Relaxed structures: Fm-3m LaTe(100) on Fm-3m Cu(100)

5 cells of LaTe(100) on 16 of Cu(100), with [031] along [011]; the film is strained by −1.3% and −1.3% in the plane and +0.5% along its normal. The learned potential PET-MAD placed the film on the substrate, for up to three pairs of terminations. DFT then relaxed up to 6 Å on each side of the interface, with the rest of the substrate held and the rest of the film rigid, and the same atoms of each slab alone.

The interface (112 Cu, 20 La and 20 Te atoms), relaxed in r2SCAN+rVV10:
152
Lattice="10.0957 0 0 0 10.0957 0 0 0 38.4" pbc="T T F"
Cu 0 2.523 7.659
Cu 2.524 2.523 7.659
Cu 5.048 2.523 7.659
Cu 7.572 2.523 7.659
Cu 0 5.047 7.659
Cu 2.524 5.047 7.659
Cu 5.048 5.047 7.659
Cu 7.572 5.047 7.659
Cu 0 7.571 7.659
Cu 2.524 7.571 7.659
Cu 5.048 7.571 7.659
Cu 7.572 7.571 7.659
Cu 0 10.095 7.659
Cu 2.524 10.095 7.659
Cu 5.048 10.095 7.659
Cu 7.572 10.095 7.659
Cu 1.261 1.261 9.377
Cu 3.785 1.261 9.377
Cu 6.309 1.261 9.377
Cu 8.833 1.261 9.377
Cu 1.261 3.784 9.377
Cu 3.785 3.784 9.377
Cu 6.309 3.784 9.377
Cu 8.833 3.784 9.377
Cu 1.261 6.308 9.377
Cu 3.785 6.308 9.377
Cu 6.309 6.308 9.377
Cu 8.833 6.308 9.377
Cu 1.261 8.832 9.377
Cu 3.785 8.832 9.377
Cu 6.309 8.832 9.377
Cu 8.833 8.832 9.377
Cu 0.001 0.001 11.155
Cu 2.525 0.001 11.155
Cu 5.048 0.001 11.155
Cu 7.572 0.001 11.155
Cu 0.001 2.525 11.155
Cu 2.525 2.525 11.155
Cu 5.048 2.525 11.155
Cu 7.572 2.525 11.155
Cu 0.001 5.049 11.155
Cu 2.525 5.049 11.155
Cu 5.048 5.049 11.155
Cu 7.572 5.049 11.155
Cu 0.001 7.573 11.155
Cu 2.525 7.573 11.155
Cu 5.048 7.573 11.155
Cu 7.572 7.573 11.155
Cu 1.262 1.262 12.909
Cu 3.786 1.262 12.909
Cu 6.31 1.262 12.909
Cu 8.834 1.262 12.909
Cu 1.262 3.786 12.909
Cu 3.786 3.786 12.909
Cu 6.31 3.786 12.909
Cu 8.834 3.786 12.909
Cu 1.262 6.31 12.909
Cu 3.786 6.31 12.909
Cu 6.31 6.31 12.909
Cu 8.834 6.31 12.909
Cu 1.262 8.834 12.909
Cu 3.786 8.834 12.909
Cu 6.31 8.834 12.909
Cu 8.834 8.834 12.909
Cu 0.002 0 14.673
Cu 2.525 0.006 14.674
Cu 7.573 0.011 14.674
Cu 2.527 2.525 14.672
Cu 5.059 2.515 14.676
Cu 7.58 2.531 14.698
Cu 10.095 2.531 14.673
Cu 2.527 5.039 14.69
Cu 7.565 5.043 14.678
Cu 0.007 5.053 14.676
Cu 5.045 5.052 14.678
Cu 2.514 7.567 14.672
Cu 5.054 7.571 14.677
Cu 7.572 7.566 14.674
Cu 10.083 7.577 14.689
Cu 5.044 10.087 14.684
Cu 1.264 1.276 16.437
Cu 3.781 6.325 16.448
Cu 3.758 8.806 16.445
Cu 6.329 8.829 16.443
Cu 6.314 1.247 16.465
Cu 3.792 1.269 16.463
Cu 8.864 1.259 16.466
Cu 1.253 3.771 16.474
Cu 3.815 3.753 16.45
Cu 6.29 3.792 16.463
Cu 8.865 3.825 16.467
Cu 1.259 6.314 16.46
Cu 6.312 6.302 16.48
Cu 8.816 6.293 16.451
Cu 1.265 8.843 16.451
Cu 8.799 8.866 16.462
Cu 7.598 2.533 18.072
Cu 2.538 5.035 18.1
Cu 10.075 7.593 18.093
Cu 5.042 10.064 18.127
Cu 10.092 0.025 18.217
Cu 2.567 2.504 18.221
Cu 5.011 5.047 18.218
Cu 5.034 7.588 18.179
Cu 7.577 7.568 18.224
Cu 2.509 10.073 18.168
Cu 7.569 0.025 18.341
Cu 5.098 2.478 18.346
Cu 0.026 2.565 18.272
Cu 7.546 5.025 18.268
Cu 0.019 5.096 18.313
Cu 2.482 7.553 18.357
La 3.997 0.336 20.741
La 8.035 2.362 20.746
La 1.996 4.369 20.744
La 6.029 6.404 20.729
La 10.058 8.404 20.747
Te 0.959 1.352 20.944
Te 5.012 3.358 21.028
Te 9.057 5.368 20.997
Te 7.051 9.433 21.026
Te 2.989 7.413 21.068
Te 4.005 0.333 24.169
La 0.977 1.34 24.186
Te 8.046 2.354 24.171
La 5.017 3.358 24.215
Te 1.989 4.369 24.169
La 9.058 5.379 24.204
Te 6.027 6.392 24.161
La 2.996 7.398 24.23
Te 10.063 8.41 24.171
La 7.038 9.421 24.213
Te 0.97 1.365 27.376
Te 5.008 3.385 27.376
Te 9.047 5.404 27.376
Te 2.989 7.423 27.376
Te 7.027 9.442 27.376
La 4.001 0.355 27.555
La 8.039 2.374 27.555
La 1.982 4.393 27.555
La 6.02 6.413 27.555
La 10.058 8.432 27.555
La 0.975 1.371 30.465
La 5.014 3.39 30.465
La 9.052 5.409 30.465
La 2.995 7.428 30.465
La 7.033 9.447 30.465
Te 4.004 0.361 30.903
Te 8.042 2.38 30.903
Te 1.985 4.399 30.903
Te 6.023 6.418 30.903
Te 10.062 8.437 30.903

The strained slab of Fm-3m LaTe(100) alone (20 La and 20 Te atoms), relaxed in r2SCAN+rVV10:
40
Lattice="10.0957 0 0 0 10.0957 0 0 0 24" pbc="T T F"
Te 0.952 1.378 6.88
Te 4.99 3.397 6.88
Te 9.028 5.416 6.88
Te 2.971 7.436 6.88
Te 7.009 9.455 6.88
La 3.981 0.369 7.357
La 8.019 2.388 7.357
La 1.962 4.407 7.357
La 6 6.426 7.357
La 10.038 8.445 7.357
La 0.951 1.377 10.21
La 4.989 3.396 10.21
La 9.027 5.415 10.21
La 2.97 7.434 10.21
La 7.008 9.453 10.21
Te 3.979 0.367 10.496
Te 8.018 2.386 10.496
Te 1.96 4.405 10.496
Te 5.998 6.424 10.496
Te 10.037 8.443 10.496
Te 0.948 1.378 13.539
Te 4.987 3.397 13.539
Te 9.025 5.417 13.539
Te 2.967 7.436 13.539
Te 7.006 9.455 13.539
La 3.979 0.368 13.718
La 8.017 2.387 13.718
La 1.96 4.406 13.718
La 5.998 6.425 13.718
La 10.036 8.444 13.718
La 0.953 1.384 16.628
La 4.992 3.403 16.628
La 9.03 5.422 16.628
La 2.973 7.441 16.628
La 7.011 9.46 16.628
Te 3.982 0.373 17.065
Te 8.02 2.393 17.065
Te 1.963 4.412 17.065
Te 6.001 6.431 17.065
Te 10.04 8.45 17.065
